Relaxed surfaces of RhPt2Ir2 (I4/mmm)

Miller indices refer to the conventional cell with roughly a = 2.7 Å, c = 19.6 Å. A slab's termination, or an adsorbate's site, needn't be the most stable one. Unless it was free, the lattice is the bulk crystal's, which may come from another functional.

A (105) slab (8 Ir, 8 Pt and 4 Rh atoms), relaxed in RPBE:
20
Lattice="2.7703 0 0 -1.3852 12.0257 0 0 0 21.2025" pbc="T T F"
Pt -0.001 3.256 7.185
Rh 1.384 5.665 7.227
Pt -0.001 8.151 7.194
Ir 1.385 0.825 7.29
Ir 1.385 10.549 7.299
Pt 0 1.661 9.519
Rh 1.386 4.07 9.464
Pt 0 6.485 9.458
Ir 1.385 8.91 9.523
Ir 0 11.233 9.477
Pt 0 0.016 11.744
Rh 1.385 2.432 11.738
Pt 0 4.84 11.684
Ir 1.385 7.294 11.725
Ir 0 9.616 11.679
Ir 1.385 5.676 13.913
Ir 0 7.978 13.903
Rh 1.386 0.836 13.975
Pt 0.001 3.245 14.018
Pt 1.386 10.376 14.008

A (105) slab with N added as an adsorbate (16 Ir, 1 N, 16 Pt and 8 Rh atoms), relaxed in RPBE with the first 20 atoms held:
41
Lattice="5.5406 0 0 -1.3852 12.0257 0 0 0 21.2025" pbc="T T F"
Pt -0.001 3.256 5.935
Pt 2.77 3.256 5.935
Pt -0.001 8.151 5.944
Pt 2.769 8.151 5.944
Ir 1.385 0.825 6.04
Ir 4.156 0.825 6.04
Rh 1.384 5.665 5.977
Rh 4.155 5.665 5.977
Ir 1.385 10.549 6.049
Ir 4.155 10.549 6.049
Rh 1.386 4.07 8.214
Rh 4.156 4.07 8.214
Pt 0 6.485 8.208
Pt 2.77 6.485 8.208
Ir 0 11.233 8.227
Ir 2.77 11.233 8.227
Pt 0 1.661 8.269
Pt 2.771 1.661 8.269
Ir 1.385 8.91 8.273
Ir 4.156 8.91 8.273
Pt 0 4.853 10.424
Ir -0.002 9.629 10.429
Ir 2.771 9.628 10.427
Pt 0 0.048 10.536
Pt 2.77 0.026 10.495
Rh 1.386 2.434 10.483
Rh 4.157 2.435 10.482
Pt 2.77 4.821 10.47
Ir 1.387 7.299 10.462
Ir 4.151 7.302 10.459
Ir -0.01 7.992 12.649
Ir 2.779 7.981 12.645
Pt 0.001 3.318 12.734
Ir 1.373 5.713 12.663
Ir 4.168 5.712 12.663
Pt 1.386 10.318 12.744
Pt 4.157 10.386 12.759
Rh 1.358 0.804 12.872
Rh 4.179 0.809 12.87
Pt 2.77 3.348 12.874
N 2.768 1.611 13.821

A (105) slab with N added as an adsorbate (16 Ir, 1 N, 16 Pt and 8 Rh atoms), relaxed in RPBE with the first 20 atoms held:
41
Lattice="5.5406 0 0 -1.3852 12.0257 0 0 0 21.2025" pbc="T T F"
Pt -0.001 3.256 5.935
Pt 2.77 3.256 5.935
Pt -0.001 8.151 5.944
Pt 2.769 8.151 5.944
Ir 1.385 0.825 6.04
Ir 4.156 0.825 6.04
Rh 1.384 5.665 5.977
Rh 4.155 5.665 5.977
Ir 1.385 10.549 6.049
Ir 4.155 10.549 6.049
Rh 1.386 4.07 8.214
Rh 4.156 4.07 8.214
Pt 0 6.485 8.208
Pt 2.77 6.485 8.208
Ir 0 11.233 8.227
Ir 2.77 11.233 8.227
Pt 0 1.661 8.269
Pt 2.771 1.661 8.269
Ir 1.385 8.91 8.273
Ir 4.156 8.91 8.273
Pt 0 4.826 10.431
Pt 2.771 4.845 10.422
Ir 0.007 9.618 10.436
Ir 2.762 9.619 10.435
Pt 0.001 0.019 10.529
Pt 2.77 0.012 10.475
Rh 1.391 2.43 10.502
Rh 4.151 2.43 10.502
Ir 1.383 7.291 10.46
Ir 4.156 7.293 10.463
Ir 0.007 7.959 12.647
Ir 2.765 7.96 12.649
Ir 1.382 5.678 12.654
Ir 4.16 5.677 12.652
Pt 4.155 10.31 12.74
Rh 1.369 0.852 12.838
Rh 4.171 0.853 12.838
Pt 0.001 3.252 12.803
Pt 2.772 3.319 12.765
Pt 1.386 10.333 12.865
N 2.771 0.072 13.815

A (105) slab with N added as an adsorbate (16 Ir, 1 N, 16 Pt and 8 Rh atoms), relaxed in RPBE with the first 20 atoms held:
41
Lattice="5.5406 0 0 -1.3852 12.0257 0 0 0 21.2025" pbc="T T F"
Pt -0.001 3.256 5.935
Pt 2.77 3.256 5.935
Pt -0.001 8.151 5.944
Pt 2.769 8.151 5.944
Ir 1.385 0.825 6.04
Ir 4.156 0.825 6.04
Rh 1.384 5.665 5.977
Rh 4.155 5.665 5.977
Ir 1.385 10.549 6.049
Ir 4.155 10.549 6.049
Rh 1.386 4.07 8.214
Rh 4.156 4.07 8.214
Pt 0 6.485 8.208
Pt 2.77 6.485 8.208
Ir 0 11.233 8.227
Ir 2.77 11.233 8.227
Pt 0 1.661 8.269
Pt 2.771 1.661 8.269
Ir 1.385 8.91 8.273
Ir 4.156 8.91 8.273
Pt -0.007 4.853 10.438
Pt 2.778 4.852 10.441
Ir 4.156 7.291 10.429
Ir -0.007 9.601 10.437
Ir 2.778 9.6 10.438
Pt 0 0.018 10.474
Pt 2.772 0.009 10.485
Rh 1.387 2.441 10.484
Rh 4.156 2.435 10.483
Ir 1.386 7.29 10.524
Ir 1.387 5.597 12.647
Rh 1.389 0.836 12.708
Rh 4.154 0.83 12.715
Pt 4.158 10.442 12.748
Pt 0.005 3.228 12.789
Pt 2.771 3.219 12.792
Ir 4.157 5.58 12.76
Ir 0.047 8.017 12.752
Ir 2.73 8.013 12.751
Pt 1.389 10.389 12.759
N 4.16 7.206 13.821

A (105) slab with O added as an adsorbate (16 Ir, 1 O, 16 Pt and 8 Rh atoms), relaxed in RPBE with the first 20 atoms held:
41
Lattice="5.5406 0 0 -1.3852 12.0257 0 0 0 21.2025" pbc="T T F"
Pt -0.001 3.256 5.935
Pt 2.77 3.256 5.935
Pt -0.001 8.151 5.944
Pt 2.769 8.151 5.944
Ir 1.385 0.825 6.04
Ir 4.156 0.825 6.04
Rh 1.384 5.665 5.977
Rh 4.155 5.665 5.977
Ir 1.385 10.549 6.049
Ir 4.155 10.549 6.049
Rh 1.386 4.07 8.214
Rh 4.156 4.07 8.214
Pt 0 6.485 8.208
Pt 2.77 6.485 8.208
Ir 0 11.233 8.227
Ir 2.77 11.233 8.227
Pt 0 1.661 8.269
Pt 2.771 1.661 8.269
Ir 1.385 8.91 8.273
Ir 4.156 8.91 8.273
Pt 2.77 4.854 10.424
Ir 0.001 9.627 10.426
Ir 2.768 9.629 10.429
Pt 0 0.022 10.489
Pt 2.771 0.05 10.538
Rh 1.389 2.432 10.478
Rh 4.154 2.432 10.48
Pt 0 4.816 10.479
Ir 1.382 7.302 10.464
Ir 4.157 7.298 10.469
Ir 0.007 7.993 12.646
Pt 2.771 3.311 12.74
Ir 1.398 5.714 12.668
Ir 4.144 5.713 12.668
Ir 2.763 7.995 12.651
Pt 4.157 10.337 12.749
Rh 1.423 0.827 12.82
Rh 4.12 0.823 12.821
Pt 0.001 3.35 12.835
Pt 1.386 10.387 12.762
O 0.001 1.618 13.961

A (105) slab with O added as an adsorbate (16 Ir, 1 O, 16 Pt and 8 Rh atoms), relaxed in RPBE with the first 20 atoms held:
41
Lattice="5.5406 0 0 -1.3852 12.0257 0 0 0 21.2025" pbc="T T F"
Pt -0.001 3.256 5.935
Pt 2.77 3.256 5.935
Pt -0.001 8.151 5.944
Pt 2.769 8.151 5.944
Ir 1.385 0.825 6.04
Ir 4.156 0.825 6.04
Rh 1.384 5.665 5.977
Rh 4.155 5.665 5.977
Ir 1.385 10.549 6.049
Ir 4.155 10.549 6.049
Rh 1.386 4.07 8.214
Rh 4.156 4.07 8.214
Pt 0 6.485 8.208
Pt 2.77 6.485 8.208
Ir 0 11.233 8.227
Ir 2.77 11.233 8.227
Pt 0 1.661 8.269
Pt 2.771 1.661 8.269
Ir 1.385 8.91 8.273
Ir 4.156 8.91 8.273
Pt 0.001 4.849 10.442
Ir 2.77 9.609 10.423
Pt 0.001 0.006 10.487
Pt 2.77 0.011 10.481
Rh 1.387 2.436 10.478
Rh 4.155 2.439 10.48
Pt 2.77 4.871 10.491
Ir 1.388 7.287 10.455
Ir 4.151 7.286 10.454
Ir -0.001 9.591 10.462
Ir 2.772 8.043 12.644
Rh 1.391 0.83 12.716
Rh 4.152 0.822 12.721
Pt 0 3.19 12.748
Ir 0.001 7.974 12.679
Pt 2.773 3.242 12.761
Ir 1.439 5.665 12.755
Ir 4.105 5.662 12.757
Pt 1.386 10.389 12.75
Pt 4.161 10.381 12.754
O 0.001 6.385 14.032
